Relaxed structures from a DFT study of Au on Hf's site in HfZrO4 (P-1)

They can include metastable forms and reference structures, such as a clean host or a free molecule. Learned potentials proposed many of the starting structures, and made any amorphous part.

A periodic cell (AuHf11O48Zr12, charge -1), relaxed in r2SCAN:
72
Lattice="-6.0065 5.1987 -5.2178 -6.0416 -5.2094 -5.2139 -3.3502 0.0228 10.493" pbc="T T T"
O -8.51 -0.906 -7.008
Zr -10.206 0.152 -6.689
Hf -7.292 -2.417 -6.252
Hf -7.319 2.829 -6.291
O -9.03 1.717 -6.01
O -10.931 -1.279 -5.302
O -6.469 -4.042 -5.221
O -11.37 1.282 -5.068
O -6.252 1.349 -5.079
O -8.137 -1.736 -4.378
O -8.089 3.486 -4.408
Hf -9.834 -2.814 -4.1
Hf -9.815 2.401 -4.114
Zr -12.065 -0.217 -3.66
Zr -6.93 -0.206 -3.743
Au -4.378 -2.767 -3.413
O -8.647 0.897 -3.411
O -10.458 -1.352 -2.695
O -5.382 -1.221 -2.677
O -5.313 3.864 -2.699
O -10.944 1.365 -2.47
O -5.814 1.387 -2.474
O -5.819 -3.817 -2.431
O -2.506 -0.856 -1.769
O -7.641 -0.849 -1.76
O -7.606 4.368 -1.76
O -12.761 -0.88 -1.746
Zr -9.373 0.236 -1.495
Zr -4.222 0.276 -1.483
Zr -14.499 0.276 -1.427
Hf -6.466 2.834 -1.07
Hf -6.499 -2.342 -1.015
O -8.187 -3.446 -0.789
O -8.193 1.775 -0.792
O -3.077 1.803 -0.802
O -10.008 -1.283 -0.087
O -4.894 -1.258 -0.083
O -5.381 1.292 0.148
O -10.487 1.262 0.152
O -7.203 3.455 0.839
O -12.296 -1.786 0.873
O -7.208 -1.744 0.867
Hf -8.944 -2.83 1.123
Hf -8.941 2.406 1.124
Zr -0.868 -0.185 1.476
Zr -11.099 -0.256 1.561
Zr -6.023 -0.197 1.571
O -7.808 -4.376 1.769
O -12.917 0.676 1.75
O -7.767 0.883 1.808
O -2.636 0.879 1.807
O -9.533 -1.362 2.525
O -4.435 -1.347 2.525
O -9.555 3.848 2.559
O -10.083 -3.823 2.725
O -10.074 1.364 2.777
O -4.936 1.367 2.755
O -6.724 -0.82 3.504
Zr -3.349 0.217 3.728
Zr -8.484 0.249 3.766
Hf -5.641 -2.416 4.181
Hf -5.564 2.828 4.168
O -7.288 -3.454 4.269
O -7.282 1.765 4.468
O -9.277 -1.11 5.096
O -4.028 -1.263 5.163
O -9.072 3.928 5.182
O -4.463 1.282 5.351
O -6.233 -1.823 6.164
Hf -8.021 2.425 6.378
Zr -5.106 -0.184 6.808
O -6.866 0.876 7.062

A periodic cell (AuHf11O48Zr12, charge +1), relaxed in r2SCAN:
72
Lattice="-6.0065 5.1987 -5.2178 -6.0416 -5.2094 -5.2139 -3.3502 0.0228 10.493" pbc="T T T"
O -8.581 -0.856 -7.079
Zr -10.328 0.239 -6.708
Hf -7.419 -2.36 -6.34
Hf -7.365 2.788 -6.295
O -9.073 1.719 -6.007
O -10.939 -1.281 -5.308
O -6.254 1.234 -5.121
O -6.228 -3.86 -5.038
O -11.373 1.284 -5.017
O -8.129 -1.71 -4.471
O -8.094 3.458 -4.413
Hf -9.84 -2.818 -4.11
Hf -9.786 2.374 -4.111
Zr -6.919 -0.254 -3.68
Zr -12.051 -0.23 -3.662
O -8.627 0.86 -3.395
O -5.356 -1.565 -2.792
O -10.458 -1.365 -2.689
O -5.332 3.779 -2.707
O -5.816 1.282 -2.479
O -10.926 1.348 -2.445
O -6.011 -4.06 -2.269
O -7.594 -0.904 -1.779
O -2.501 -0.884 -1.796
O -7.692 4.249 -1.787
O -12.772 -0.875 -1.744
Zr -14.519 0.161 -1.469
Zr -9.341 0.204 -1.48
Zr -4.22 0.201 -1.497
Hf -6.478 -2.469 -1.059
Hf -6.456 2.796 -1.067
O -8.165 1.713 -0.756
O -3.039 1.728 -0.815
O -8.23 -3.464 -0.737
O -10.039 -1.263 -0.063
O -4.911 -1.288 -0.132
O -10.49 1.293 0.139
O -5.346 1.28 0.136
O -7.228 -1.742 0.841
O -7.213 3.478 0.825
O -12.374 -1.723 0.851
Hf -8.943 -2.795 1.15
Hf -8.926 2.397 1.123
Zr -11.193 -0.18 1.528
Zr -6.021 -0.231 1.521
Zr -0.88 -0.22 1.578
O -7.738 0.895 1.823
O -2.618 0.899 1.813
O -12.999 0.979 1.806
O -7.774 -4.309 1.873
O -4.433 -1.35 2.499
O -9.614 -1.328 2.539
O -9.539 3.868 2.55
O -10.094 -3.847 2.817
O -10.063 1.376 2.751
O -4.933 1.357 2.758
O -6.742 -0.891 3.456
Zr -3.34 0.243 3.723
Zr -8.443 0.263 3.704
Hf -5.484 -2.361 4.111
Hf -5.55 2.82 4.176
O -7.247 -3.482 4.432
O -7.282 1.763 4.452
O -9.068 -1.273 5.145
O -4.019 -1.259 5.147
O -9.143 3.944 5.17
O -4.487 1.308 5.398
Au -7.969 -2.692 6.11
O -6.23 -1.751 6.057
Hf -8.042 2.385 6.357
Zr -5.115 -0.163 6.814
O -6.877 0.862 7.054

A periodic cell (AuHf11O48Zr12, charge -3), relaxed in r2SCAN:
72
Lattice="-6.0065 5.1987 -5.2178 -6.0416 -5.2094 -5.2139 -3.3502 0.0228 10.493" pbc="T T T"
O -8.521 -0.915 -7.004
Zr -10.262 0.229 -6.766
Hf -7.312 2.838 -6.265
Hf -7.306 -2.402 -6.249
O -8.973 1.672 -5.943
O -10.946 -1.248 -5.313
O -6.458 -4.027 -5.223
O -6.238 1.341 -5.066
O -11.347 1.32 -5.044
O -8.142 -1.745 -4.369
O -8.078 3.486 -4.405
Hf -9.84 -2.816 -4.113
Hf -9.782 2.395 -4.1
Zr -12.05 -0.206 -3.667
Zr -6.917 -0.235 -3.707
O -8.611 0.901 -3.37
Au -4.173 -2.669 -3.272
O -10.467 -1.363 -2.702
O -5.314 3.814 -2.699
O -5.45 -1.201 -2.568
O -10.914 1.342 -2.472
O -5.829 1.374 -2.465
O -6.134 -4.1 -2.247
O -12.762 -0.88 -1.754
O -7.716 -0.922 -1.775
O -2.466 -0.832 -1.758
O -7.701 4.228 -1.807
Zr -9.367 0.231 -1.477
Zr -4.226 0.251 -1.48
Zr -14.491 0.303 -1.411
Hf -6.467 -2.414 -1.076
Hf -6.464 2.833 -1.074
O -8.238 -3.439 -0.786
O -8.16 1.712 -0.754
O -3.085 1.803 -0.8
O -10.034 -1.269 -0.083
O -4.865 -1.272 -0.068
O -5.377 1.286 0.137
O -10.51 1.306 0.177
O -7.209 -1.751 0.814
O -7.175 3.446 0.849
O -12.303 -1.799 0.859
Hf -8.939 -2.809 1.112
Hf -8.932 2.415 1.122
Zr -6.036 -0.216 1.531
Zr -0.842 -0.148 1.502
Zr -11.151 -0.245 1.577
O -7.803 -4.371 1.754
O -12.949 0.618 1.777
O -7.768 0.886 1.803
O -2.671 0.858 1.783
O -4.467 -1.352 2.526
O -9.538 -1.334 2.516
O -9.545 3.856 2.558
O -10.042 -3.778 2.737
O -10.067 1.374 2.791
O -4.954 1.358 2.751
O -6.782 -0.854 3.385
Zr -3.33 0.213 3.718
Zr -8.489 0.238 3.761
O -7.246 -3.461 4.244
Hf -5.63 -2.356 4.17
Hf -5.568 2.824 4.161
O -7.273 1.741 4.46
O -3.856 -1.253 5.137
O -9.285 -1.111 5.101
O -9.052 3.934 5.18
O -4.475 1.3 5.353
O -6.201 -1.46 5.865
Hf -8.024 2.41 6.385
Zr -5.074 -0.164 6.779
O -6.854 0.913 7.108

A periodic cell (AuHf11O48Zr12, charge -2, atomic moments summing to 0.9 μB), relaxed in r2SCAN:
72
Lattice="-6.0065 5.1987 -5.2178 -6.0416 -5.2094 -5.2139 -3.3502 0.0228 10.493" pbc="T T T"
O -8.497 -0.897 -6.98
Zr -10.22 0.181 -6.726
Hf -7.317 2.837 -6.279
Hf -7.292 -2.41 -6.244
O -9.028 1.726 -6.009
O -10.93 -1.266 -5.308
O -6.458 -4.037 -5.224
O -11.361 1.293 -5.058
O -6.256 1.343 -5.076
O -8.128 -1.75 -4.36
O -8.077 3.488 -4.399
Hf -9.831 -2.813 -4.111
Hf -9.8 2.403 -4.112
Zr -12.058 -0.211 -3.665
Zr -6.925 -0.217 -3.715
Au -4.392 -2.737 -3.502
O -8.641 0.894 -3.4
O -10.462 -1.353 -2.699
O -5.311 3.843 -2.699
O -5.448 -1.185 -2.59
O -10.937 1.36 -2.474
O -5.823 1.398 -2.472
O -5.932 -3.9 -2.373
O -2.493 -0.849 -1.771
O -7.622 4.34 -1.764
O -12.751 -0.864 -1.735
O -7.697 -0.878 -1.747
Zr -9.38 0.234 -1.483
Zr -4.23 0.255 -1.487
Zr -14.49 0.29 -1.422
Hf -6.462 2.838 -1.069
Hf -6.49 -2.361 -1.031
O -8.207 -3.439 -0.786
O -8.183 1.761 -0.786
O -3.081 1.806 -0.812
O -10.023 -1.283 -0.082
O -4.884 -1.263 -0.065
O -5.379 1.286 0.141
O -10.491 1.272 0.156
O -12.284 -1.829 0.883
O -7.205 -1.754 0.87
O -7.183 3.441 0.856
Hf -8.946 -2.823 1.121
Hf -8.937 2.409 1.12
Zr -0.844 -0.159 1.495
Zr -11.131 -0.25 1.57
Zr -6.029 -0.2 1.561
O -7.811 -4.384 1.758
O -12.929 0.595 1.769
O -7.776 0.873 1.803
O -2.647 0.867 1.794
O -9.532 -1.355 2.532
O -4.442 -1.348 2.527
O -9.544 3.856 2.563
O -10.069 -3.807 2.73
O -4.94 1.367 2.749
O -10.075 1.372 2.78
O -6.726 -0.806 3.487
Zr -3.337 0.222 3.725
Zr -8.493 0.244 3.769
O -7.28 -3.436 4.24
Hf -5.627 -2.389 4.176
Hf -5.568 2.823 4.168
O -7.294 1.77 4.451
O -3.935 -1.254 5.141
O -9.267 -1.113 5.111
O -9.063 3.936 5.185
O -4.471 1.283 5.346
O -6.154 -1.735 6.069
Hf -8.025 2.416 6.377
Zr -5.094 -0.183 6.788
O -6.882 0.855 7.058

A periodic cell (AuHf11O48Zr12, atomic moments summing to 0.9 μB), relaxed in r2SCAN:
72
Lattice="-6.0065 5.1987 -5.2178 -6.0416 -5.2094 -5.2139 -3.3502 0.0228 10.493" pbc="T T T"
O -8.563 -0.9 -7.041
Zr -10.29 0.232 -6.72
Hf -7.401 -2.371 -6.321
Hf -7.353 2.808 -6.287
O -9.058 1.727 -5.998
O -10.943 -1.291 -5.313
O -6.241 -3.853 -5.051
O -6.26 1.307 -5.098
O -11.367 1.285 -5.019
O -8.156 -1.73 -4.435
O -8.095 3.48 -4.411
Hf -9.849 -2.828 -4.114
Hf -9.788 2.382 -4.11
Zr -6.927 -0.251 -3.707
Zr -12.05 -0.229 -3.668
O -8.634 0.869 -3.396
O -5.362 -1.515 -2.792
O -10.469 -1.365 -2.699
O -5.332 3.779 -2.708
O -5.819 1.291 -2.478
O -10.931 1.351 -2.444
O -5.989 -4.048 -2.278
O -7.609 -0.905 -1.784
O -2.502 -0.882 -1.797
O -7.681 4.256 -1.788
O -12.774 -0.876 -1.746
Zr -14.512 0.191 -1.457
Zr -9.346 0.202 -1.482
Zr -4.233 0.193 -1.507
Hf -6.469 -2.457 -1.075
Hf -6.456 2.797 -1.072
O -8.168 1.716 -0.763
O -3.05 1.709 -0.801
O -8.217 -3.469 -0.749
O -10.033 -1.279 -0.089
O -4.908 -1.292 -0.126
O -10.483 1.285 0.147
O -5.367 1.267 0.135
O -12.351 -1.759 0.848
O -7.226 -1.745 0.832
O -7.214 3.475 0.826
Hf -8.945 -2.798 1.136
Hf -8.927 2.392 1.123
Zr -11.192 -0.202 1.548
Zr -6.034 -0.235 1.528
Zr -0.863 -0.199 1.569
O -7.746 0.887 1.811
O -2.619 0.892 1.817
O -7.771 -4.308 1.865
O -12.927 0.835 1.865
O -4.441 -1.352 2.506
O -9.596 -1.347 2.515
O -9.533 3.867 2.554
O -10.089 -3.849 2.807
O -10.062 1.381 2.764
O -4.937 1.353 2.756
O -6.755 -0.892 3.465
Zr -3.336 0.238 3.72
Zr -8.474 0.268 3.716
Hf -5.496 -2.362 4.129
Hf -5.556 2.818 4.168
O -7.233 -3.491 4.444
O -7.287 1.76 4.449
O -3.996 -1.264 5.142
O -9.238 -1.149 5.076
O -9.126 3.967 5.174
O -4.48 1.295 5.386
Au -7.959 -2.672 6.123
O -6.209 -1.746 6.067
Hf -8.037 2.389 6.363
Zr -5.108 -0.17 6.811
O -6.875 0.859 7.051

A periodic cell (AuHf11O48Zr12, charge -3), relaxed in r2SCAN:
72
Lattice="-6.0065 5.1987 -5.2178 -6.0416 -5.2094 -5.2139 -3.3502 0.0228 10.493" pbc="T T T"
O -8.551 -0.95 -6.989
Zr -10.272 0.215 -6.689
Hf -7.311 2.822 -6.256
Hf -7.336 -2.423 -6.24
O -9.029 1.731 -5.98
O -10.956 -1.277 -5.286
O -6.442 -4.036 -5.216
O -11.348 1.297 -5.021
O -6.229 1.326 -5.041
O -8.054 3.48 -4.374
O -8.151 -1.758 -4.347
Hf -9.836 -2.835 -4.09
Hf -9.768 2.393 -4.08
Zr -6.876 -0.277 -3.683
Zr -12.066 -0.219 -3.657
O -8.615 0.878 -3.384
O -10.483 -1.362 -2.689
O -5.317 3.83 -2.682
O -5.4 -1.244 -2.567
O -10.92 1.368 -2.456
O -5.842 1.374 -2.459
O -5.952 -3.991 -2.302
O -12.789 -0.913 -1.77
O -7.723 -0.938 -1.786
O -7.67 4.279 -1.759
O -2.472 -0.82 -1.727
Zr -9.369 0.222 -1.483
Zr -4.256 0.233 -1.475
Zr -14.511 0.277 -1.424
Hf -6.44 -2.393 -1.104
Hf -6.471 2.822 -1.061
O -8.21 -3.464 -0.801
O -8.169 1.718 -0.755
O -3.083 1.767 -0.732
O -10.035 -1.296 -0.088
O -4.858 -1.287 -0.042
O -5.393 1.283 0.137
O -10.473 1.243 0.183
O -7.231 -1.729 0.749
O -12.333 -1.743 0.841
O -7.212 3.456 0.845
Hf -8.929 -2.809 1.095
Hf -8.938 2.377 1.15
Zr -6.031 -0.238 1.504
Zr -0.815 -0.128 1.525
Zr -11.143 -0.263 1.608
O -7.814 -4.376 1.752
O -7.742 0.896 1.833
O -2.643 0.859 1.833
O -12.93 0.684 1.911
O -9.561 -1.36 2.512
O -4.443 -1.341 2.548
O -9.567 3.838 2.569
O -10.064 -3.803 2.733
O -10.031 1.333 2.837
O -4.95 1.342 2.767
O -6.846 -1.001 3.219
Zr -3.338 0.207 3.748
Zr -8.433 0.187 3.803
O -7.235 -3.51 4.224
Hf -5.649 -2.341 4.159
Hf -5.571 2.824 4.169
O -7.255 1.717 4.493
O -9.319 -1.141 5.094
O -4.004 -1.312 5.192
O -9.057 3.934 5.189
O -4.458 1.289 5.364
O -6.528 -0.917 5.59
Hf -8.035 2.418 6.401
Au -6.881 -2.576 6.676
Zr -5.117 -0.144 6.822
O -6.808 1.039 7.219

A periodic cell (AuHf23O96Zr24, charge -1), relaxed in r2SCAN:
144
Lattice="4.2063 -10.4216 -5.2528 -4.2767 -10.3946 5.2606 -6.9153 -0.0147 -10.4522" pbc="T T T"
Zr -3.569 -10.622 -14.239
O -2.485 -9.045 -12.928
O -4.292 -11.267 -12.252
O -4.321 -6.094 -12.266
Zr -0.881 -10.278 -11.967
Hf -3.162 -12.806 -11.556
Hf -3.171 -7.569 -11.506
O -4.879 -13.859 -11.266
O -4.852 -8.678 -11.25
O -6.709 -11.678 -10.561
O -1.565 -11.717 -10.577
O -6.692 -6.496 -10.562
O -6.641 -1.332 -10.561
O -2.029 -9.156 -10.343
O -3.891 -12.155 -9.647
O -3.892 -6.952 -9.634
Hf -5.622 -13.222 -9.357
Hf -0.469 -8.04 -9.386
Hf -5.583 -2.828 -9.361
Hf -5.626 -8.032 -9.348
Zr -7.88 -15.837 -8.982
Zr -2.707 -15.832 -8.924
Zr -7.858 -10.641 -8.919
Zr -2.7 -10.64 -8.936
Zr -7.826 -5.437 -8.912
Zr -2.685 -5.432 -8.925
Au -5.329 -18.394 -8.655
O -4.448 -14.746 -8.657
O 0.689 -9.56 -8.689
O -4.425 -9.535 -8.656
O -4.424 -4.357 -8.649
O -1.12 -11.785 -7.965
O -1.109 -6.582 -7.966
O -6.325 -16.836 -7.914
O -6.239 -11.762 -7.948
O -6.247 -6.572 -7.943
O -6.215 -1.366 -7.937
O -1.625 -14.272 -7.724
O -6.755 -14.241 -7.705
O -6.733 -9.063 -7.726
O -1.609 -9.064 -7.73
O -6.722 -3.851 -7.709
O -3.451 -16.487 -7.007
O -8.562 -11.308 -7.005
O -3.415 -11.284 -7.012
O 1.705 -11.292 -7.044
O -3.413 -6.09 -7.009
O -8.527 -6.037 -6.964
Zr -0.013 -10.184 -6.752
Zr -5.171 -15.361 -6.718
Zr -5.159 -10.19 -6.746
Zr -5.158 -5.003 -6.729
Hf -2.274 -18.009 -6.316
Hf -7.402 -12.799 -6.302
Hf -2.24 -12.796 -6.309
Hf -7.454 -7.641 -6.294
Hf -2.243 -7.604 -6.311
O -9.097 -8.68 -6.212
O 1.126 -8.648 -6.063
O -3.981 -19.117 -6.034
O -9.107 -13.892 -5.997
O -3.963 -13.86 -6.026
O -3.97 -8.665 -6.031
O -3.941 -3.486 -6.024
O -5.84 -16.894 -5.317
O -0.711 -16.898 -5.347
O -5.802 -11.705 -5.333
O -0.682 -11.687 -5.342
O -5.83 -6.483 -5.309
O -0.688 -6.489 -5.342
O -6.282 -14.343 -5.087
O -1.161 -14.34 -5.109
O -6.283 -9.16 -5.113
O -1.176 -9.14 -5.11
O -6.263 -3.922 -5.093
O -1.129 -3.935 -5.11
O -3.031 -17.363 -4.426
O -8.096 -12.213 -4.373
O -2.998 -12.156 -4.407
O 2.131 -12.141 -4.44
O 2.099 -6.951 -4.428
O -3.006 -6.95 -4.407
O -2.97 -1.754 -4.416
O -8.04 -7.04 -4.315
Hf 0.413 -8.033 -4.151
Hf -4.714 -13.234 -4.12
Hf 0.411 -13.224 -4.145
Hf -4.734 -8.018 -4.136
Hf -4.686 -2.824 -4.125
Zr -1.826 -15.856 -3.691
Zr -6.899 -10.668 -3.709
Zr -1.815 -10.629 -3.7
Zr -1.797 -5.435 -3.703
O 1.57 -14.74 -3.456
O -8.717 -9.754 -3.509
O -3.563 -14.75 -3.427
O -3.561 -9.541 -3.431
O 1.581 -9.543 -3.447
O -3.53 -4.338 -3.416
O -0.235 -16.969 -2.752
O -5.339 -11.782 -2.706
O -0.225 -11.766 -2.724
O -5.339 -6.561 -2.698
O -0.224 -6.568 -2.727
O -0.764 -19.446 -2.552
O -5.861 -14.268 -2.468
O -0.742 -14.252 -2.496
O -5.868 -9.057 -2.494
O -0.723 -9.056 -2.492
O -0.712 -3.852 -2.491
O -2.562 -16.506 -1.799
O -7.637 -11.302 -1.758
O -2.534 -11.269 -1.779
O -2.513 -6.07 -1.772
Zr -4.259 -15.408 -1.496
Zr 0.834 -15.384 -1.509
Zr -4.266 -10.177 -1.502
Zr 0.879 -10.185 -1.526
Zr -4.24 -4.977 -1.487
Zr 0.875 -4.98 -1.521
Hf -1.365 -12.791 -1.076
Hf -1.345 -7.594 -1.075
Hf -1.321 -2.378 -1.083
Hf -1.336 -18.025 -1.043
Hf -6.487 -12.818 -1.045
O -3.09 -13.868 -0.798
O -3.081 -8.644 -0.817
O -3.051 -3.45 -0.795
O 0.036 -16.747 -0.181
O -4.93 -11.682 -0.091
O -0.49 -19.651 -0.008
O -0.283 -14.261 0.134
O -5.4 -9.124 0.112
O -0.261 -9.12 0.119
O -0.244 -3.931 0.126
O -2.118 -12.154 0.816
O -2.091 -6.954 0.836
Hf -3.84 -13.211 1.115
Hf -3.824 -8.023 1.106
Zr -6.044 -10.615 1.551
O -2.692 -9.581 1.744
O -2.689 -14.726 1.814
O -4.487 -11.764 2.525
Zr -3.386 -10.13 3.761

A periodic cell (AuHf23O96Zr24, charge +1), relaxed in r2SCAN:
144
Lattice="4.2063 -10.4216 -5.2528 -4.2767 -10.3946 5.2606 -6.9153 -0.0147 -10.4522" pbc="T T T"
Zr -3.597 -10.645 -14.128
O -2.668 -9.267 -12.774
O -4.392 -11.374 -12.274
O -4.267 -6.102 -12.269
Zr -0.979 -10.168 -11.982
Hf -3.157 -12.818 -11.558
Hf -3.154 -7.683 -11.56
O -4.865 -13.912 -11.259
O -4.902 -8.694 -11.258
O -6.657 -16.908 -10.58
O -6.731 -11.728 -10.571
O -1.607 -11.687 -10.584
O -6.701 -6.501 -10.575
O -6.711 -1.273 -10.568
O -2.038 -9.126 -10.298
O -3.896 -6.973 -9.657
Au -5.559 -18.328 -9.616
O -3.915 -12.178 -9.649
Hf -5.635 -13.254 -9.376
Hf -5.612 -8.047 -9.382
Hf -0.474 -8.027 -9.38
Hf -5.599 -2.827 -9.376
Zr -2.705 -5.446 -8.972
Zr -7.873 -15.867 -8.918
Zr -2.694 -15.791 -8.91
Zr -7.852 -10.658 -8.944
Zr -2.716 -10.65 -8.941
Zr -7.817 -5.436 -8.947
O -4.469 -14.784 -8.67
O -4.452 -9.561 -8.665
O 0.693 -9.535 -8.673
O -4.424 -4.329 -8.676
O -6.293 -17.165 -8.02
O -6.277 -11.797 -7.954
O -1.129 -11.781 -7.968
O -6.219 -6.567 -7.963
O -1.122 -6.563 -7.987
O -6.236 -1.402 -7.951
O -6.758 -14.311 -7.724
O -1.639 -14.266 -7.739
O -6.749 -9.068 -7.73
O -1.613 -9.064 -7.718
O -6.734 -3.874 -7.719
O 1.69 -11.308 -7.065
O -3.44 -16.488 -7.025
O -8.578 -11.299 -7.02
O -3.433 -11.296 -7.021
O -8.542 -6.116 -7.025
O -3.415 -6.077 -7.035
Zr -0.039 -10.203 -6.762
Zr -5.126 -4.962 -6.752
Zr -5.168 -15.408 -6.733
Zr -5.154 -10.204 -6.746
Hf -7.279 -7.573 -6.364
Hf -2.287 -18.012 -6.317
Hf -7.396 -12.818 -6.309
Hf -2.269 -12.807 -6.312
Hf -2.253 -7.598 -6.325
O 1.179 -8.696 -6.051
O -3.958 -3.438 -6.055
O -4.008 -19.08 -6.02
O -9.121 -13.875 -6.023
O -3.997 -13.887 -6.039
O -9.048 -8.705 -6.039
O -3.978 -8.668 -6.038
O -5.862 -16.895 -5.363
O -0.703 -11.695 -5.353
O -0.68 -6.486 -5.363
O -0.708 -16.897 -5.348
O -5.845 -11.682 -5.336
O -5.814 -6.466 -5.332
O -6.316 -14.331 -5.107
O -1.178 -14.337 -5.13
O -6.285 -9.12 -5.119
O -1.15 -9.132 -5.119
O -6.259 -3.912 -5.102
O -1.16 -3.921 -5.139
O 2.138 -6.941 -4.48
O -3.001 -1.708 -4.464
O -3.036 -17.344 -4.425
O -8.173 -12.121 -4.43
O -3.031 -12.149 -4.427
O 2.106 -12.149 -4.448
O -8.032 -6.963 -4.418
O -3.002 -6.942 -4.426
Hf 0.394 -13.215 -4.161
Hf 0.409 -8.028 -4.154
Hf -4.753 -13.22 -4.133
Hf -4.714 -8.016 -4.127
Hf -4.694 -2.8 -4.143
Zr -1.845 -15.828 -3.721
Zr -6.978 -10.603 -3.723
Zr -1.831 -10.634 -3.714
Zr -1.805 -5.424 -3.721
O 1.579 -14.736 -3.459
O -3.577 -14.729 -3.432
O -3.556 -9.528 -3.428
O 1.574 -9.532 -3.438
O -8.781 -9.427 -3.446
O -3.536 -4.318 -3.437
O -0.264 -16.974 -2.733
O -0.258 -11.766 -2.742
O -5.397 -11.739 -2.74
O -5.341 -6.552 -2.716
O -0.211 -6.565 -2.746
O -0.762 -19.478 -2.467
O -0.734 -14.253 -2.517
O -5.885 -14.232 -2.49
O -0.737 -9.055 -2.506
O -5.868 -9.042 -2.49
O -0.701 -3.851 -2.51
O -2.573 -16.479 -1.8
O -2.558 -11.288 -1.795
O -7.721 -11.243 -1.846
O -2.519 -6.075 -1.798
Zr 0.874 -15.365 -1.573
Zr -4.314 -15.374 -1.517
Zr -4.279 -10.177 -1.511
Zr 0.837 -10.205 -1.532
Zr -4.247 -4.985 -1.507
Zr 0.884 -4.99 -1.536
Hf -1.43 -17.992 -1.105
Hf -6.527 -12.753 -1.099
Hf -1.387 -12.805 -1.095
Hf -1.361 -7.596 -1.093
Hf -1.356 -2.391 -1.083
O -3.103 -13.876 -0.798
O -3.082 -8.665 -0.795
O -3.064 -3.463 -0.803
O -4.948 -11.678 -0.11
O -0.289 -14.372 0.096
O -5.399 -9.116 0.143
O -0.288 -9.142 0.113
O -0.244 -3.922 0.102
O -0.253 -19.464 0.184
O -2.142 -12.149 0.808
O -2.108 -6.938 0.809
Hf -3.86 -13.227 1.091
Hf -3.825 -8.009 1.104
Zr -6.075 -10.616 1.537
O -2.677 -14.739 1.804
O -2.657 -9.52 1.832
O -4.479 -11.755 2.516
Zr -3.409 -10.238 3.712
